Relaxed structures: Im-3m W(110) on P6222 NbGe2(10-10)

9 cells of W(110) on 2 of NbGe2(10-10), with [1-15] along [1-21-3]; the film is strained by +4.6% and +1.0% in the plane and −1.9% along its normal. The learned potential PET-MAD placed the film on the substrate, for up to three pairs of terminations. DFT then relaxed up to 6 Å on each side of the interface, with the rest of the substrate held and the rest of the film rigid, and the same atoms of each slab alone.

The interface (Ge36Nb18W54), relaxed in r2SCAN+rVV10:
108
Lattice="4.9569 6.7684 0 -4.9569 6.7684 0 0 0 38.4" pbc="T T F"
Ge -1.021 4.42 6.823
Ge -3.93 6.869 6.825
Ge 1.027 6.869 6.825
Ge -1.022 11.189 6.823
Ge -2.47 9.027 7.465
Ge 2.486 9.027 7.465
Nb 1.284 4.504 8.232
Nb -1.28 6.778 8.233
Nb 3.677 6.778 8.233
Nb 1.284 11.272 8.232
Ge 0.004 2.255 8.708
Ge 0.004 9.024 8.708
Ge -1.22 4.491 9.606
Ge -3.734 6.786 9.605
Ge 1.223 6.786 9.605
Ge -1.22 11.259 9.606
Nb -2.48 9.025 10.39
Nb 2.477 9.025 10.39
Ge 1.209 4.513 11.022
Ge -1.204 6.767 11.024
Ge 3.753 6.767 11.024
Ge 1.209 11.281 11.022
Ge -0.001 2.255 11.695
Ge -0.001 9.024 11.695
Nb -1.239 4.512 12.482
Nb -3.718 6.768 12.482
Nb 1.239 6.768 12.482
Nb -1.239 11.281 12.482
Ge -2.478 9.024 13.227
Ge 2.478 9.024 13.227
Ge 1.268 4.543 13.924
Ge -1.292 6.734 13.933
Ge 3.7 6.746 13.938
Ge 1.262 11.315 13.934
Nb -0.001 9.015 14.541
Nb 0.015 2.275 14.561
Ge 1.219 6.778 15.435
Ge -1.264 11.244 15.358
Ge -1.242 4.44 15.469
Ge -3.748 6.828 15.475
Ge -2.453 9.002 15.983
Ge 2.401 9.011 15.953
Nb 1.29 4.468 16.669
Nb -1.225 6.713 16.692
Nb 3.671 6.786 16.736
Nb 1.133 11.277 16.728
Nb -1.805 3.373 18.363
Ge -1.253 11.584 18.503
Ge 0.14 1.39 18.617
Nb -2.193 8.858 18.635
Ge 0.496 9.44 18.577
Ge -2.828 6.041 18.664
Ge 0.067 5.196 18.801
Ge 2.116 7.285 18.767
W 0.748 11.322 20.638
W 0.169 3.03 20.708
W 3.967 6.75 20.707
W -1.518 5.248 20.842
W -3.196 7.541 20.773
W -0.409 8.29 20.791
W 2.318 9.046 20.767
W -2.063 10.548 20.787
W 1.231 6.045 20.868
W -0.421 1.514 22.894
W -2.073 3.767 22.925
W 3.45 5.282 22.918
W -3.745 6.016 22.909
W -2.62 9.032 22.948
W 0.135 9.798 22.896
W 0.688 4.503 22.955
W -0.982 6.783 22.951
W 1.802 7.54 22.966
W 0.127 3.012 25.11
W -1.519 5.278 25.115
W 1.238 6.024 25.114
W 3.992 6.777 25.106
W -3.178 7.529 25.111
W -0.415 8.291 25.111
W 2.335 9.037 25.121
W -2.058 10.541 25.117
W 0.69 11.298 25.104
W -0.416 1.514 27.3
W -2.068 3.77 27.3
W 0.686 4.522 27.3
W 3.439 5.274 27.3
W -3.72 6.026 27.3
W -0.967 6.778 27.3
W 1.787 7.53 27.3
W -2.619 9.034 27.3
W 0.135 9.786 27.3
W 0.133 3.016 29.494
W -1.519 5.272 29.494
W 1.235 6.024 29.494
W 3.989 6.776 29.494
W -3.171 7.528 29.494
W -0.417 8.281 29.494
W 2.337 9.033 29.494
W -2.07 10.537 29.494
W 0.684 11.289 29.494
W -0.415 1.511 31.591
W -2.067 3.767 31.591
W 0.687 4.52 31.591
W 3.441 5.272 31.591
W -3.719 6.024 31.591
W -0.965 6.776 31.591
W 1.788 7.528 31.591
W -2.618 9.032 31.591
W 0.136 9.784 31.591

The strained slab of Im-3m W(110) alone (W54), relaxed in r2SCAN+rVV10:
54
Lattice="4.9569 6.7684 0 -4.9569 6.7684 0 0 0 24" pbc="T T F"
W 0.091 3.024 6.622
W -1.561 5.28 6.622
W 1.193 6.032 6.622
W 3.947 6.784 6.622
W -3.215 7.536 6.622
W -0.459 8.288 6.623
W 2.294 9.04 6.622
W -2.112 10.545 6.622
W 0.643 11.296 6.622
W -0.46 1.52 8.711
W -2.112 3.776 8.711
W 0.641 4.528 8.711
W 3.395 5.28 8.711
W -3.765 6.032 8.711
W -1.011 6.784 8.711
W 1.743 7.537 8.711
W -2.663 9.041 8.711
W 0.091 9.793 8.711
W 0.091 3.024 10.909
W -1.562 5.28 10.909
W 1.192 6.032 10.909
W 3.946 6.784 10.909
W -3.214 7.536 10.909
W -0.46 8.288 10.909
W 2.294 9.04 10.909
W -2.112 10.544 10.909
W 0.642 11.297 10.909
W -0.46 1.52 13.096
W -2.112 3.776 13.096
W 0.642 4.528 13.096
W 3.396 5.28 13.096
W -3.764 6.032 13.096
W -1.01 6.784 13.096
W 1.744 7.536 13.096
W -2.663 9.04 13.096
W 0.091 9.792 13.096
W 0.09 3.022 15.29
W -1.562 5.278 15.29
W 1.191 6.03 15.29
W 3.945 6.782 15.29
W -3.215 7.534 15.29
W -0.461 8.287 15.29
W 2.293 9.039 15.29
W -2.113 10.543 15.29
W 0.641 11.295 15.29
W -0.458 1.517 17.387
W -2.111 3.773 17.387
W 0.643 4.526 17.387
W 3.397 5.278 17.387
W -3.763 6.03 17.387
W -1.009 6.782 17.387
W 1.745 7.534 17.387
W -2.661 9.038 17.387
W 0.093 9.79 17.387

The interface (Ge36Nb18W54), relaxed in r2SCAN+rVV10:
108
Lattice="4.9569 6.7684 0 -4.9569 6.7684 0 0 0 38.4" pbc="T T F"
Nb -0.004 2.248 6.966
Nb -0.004 9.017 6.966
Ge -1.044 4.645 7.186
Ge -3.895 6.633 7.186
Ge 1.062 6.633 7.186
Ge -1.044 11.413 7.186
Ge -2.48 9.027 7.884
Ge 2.477 9.027 7.884
Nb 1.227 4.49 8.795
Nb -1.224 6.794 8.79
Nb 3.733 6.794 8.79
Nb 1.227 11.258 8.795
Ge 0.003 2.255 9.608
Ge 0.003 9.023 9.608
Ge -1.248 4.495 10.133
Ge -3.708 6.783 10.132
Ge 1.249 6.783 10.132
Ge -1.248 11.264 10.133
Nb -2.481 9.024 10.937
Nb 2.476 9.024 10.937
Ge 1.213 4.533 11.6
Ge -1.208 6.748 11.602
Ge 3.749 6.748 11.602
Ge 1.213 11.301 11.6
Ge 0 2.256 12.317
Ge 0 9.024 12.317
Nb -1.239 4.512 13.062
Nb -3.718 6.768 13.062
Nb 1.239 6.768 13.062
Nb -1.239 11.281 13.062
Ge -2.478 9.024 13.82
Ge 2.479 9.024 13.844
Ge 1.239 4.506 14.498
Ge -1.24 6.773 14.498
Ge 3.707 6.771 14.504
Ge 1.249 11.277 14.503
Nb -0.003 2.251 15.221
Nb 0.003 9.027 15.22
Ge -1.32 4.49 15.891
Ge -3.705 6.761 15.925
Ge 1.319 6.788 15.892
Ge -1.253 11.285 15.925
Ge -2.478 9.023 16.543
Ge 2.478 9.023 16.655
Nb 1.077 4.48 17.338
Nb -1.078 6.796 17.338
Nb 3.759 6.8 17.375
Nb 1.197 11.246 17.374
Ge 0.166 2.178 18.414
Ge -0.166 9.098 18.414
Ge -1.332 4.287 18.631
Ge 1.33 6.988 18.631
Ge 3.217 4.633 18.677
Ge -3.218 6.643 18.677
W 1.661 3.41 20.52
W 0 5.637 20.536
W -1.662 7.864 20.52
W -1.139 2.626 20.705
W -2.829 4.844 20.662
W 2.828 6.43 20.662
W -4.507 7.204 20.687
W 1.138 8.648 20.705
W -0.451 10.838 20.687
W 1.114 1.889 22.77
W -0.548 4.141 22.765
W 2.199 4.869 22.752
W -2.2 6.404 22.752
W 0.546 7.133 22.765
W 3.294 7.891 22.837
W -1.115 9.384 22.77
W 1.662 10.151 22.837
W -0.001 12.405 22.809
W -1.092 2.632 24.979
W 1.652 3.383 24.961
W -2.746 4.893 24.976
W -0.001 5.637 24.968
W 2.745 6.38 24.976
W -4.4 7.147 24.972
W -1.654 7.89 24.961
W 1.09 8.641 24.979
W -0.558 10.895 24.972
W 1.101 1.876 27.16
W -0.551 4.133 27.16
W 2.202 4.885 27.16
W -2.204 6.389 27.16
W 0.55 7.141 27.16
W 3.304 7.893 27.16
W -1.102 9.397 27.16
W 1.652 10.149 27.16
W -0.001 12.405 27.16
W -1.104 2.627 29.353
W 1.65 3.379 29.353
W -2.756 4.883 29.353
W -0.002 5.635 29.353
W 2.752 6.387 29.353
W -4.408 7.139 29.353
W -1.654 7.891 29.353
W 1.1 8.643 29.353
W -0.553 10.899 29.353
W 1.102 1.874 31.451
W -0.55 4.13 31.451
W 2.204 4.882 31.451
W -2.203 6.386 31.451
W 0.551 7.138 31.451
W 3.305 7.89 31.451
W -1.101 9.394 31.451
W 1.653 10.146 31.451
W 0.001 12.402 31.451
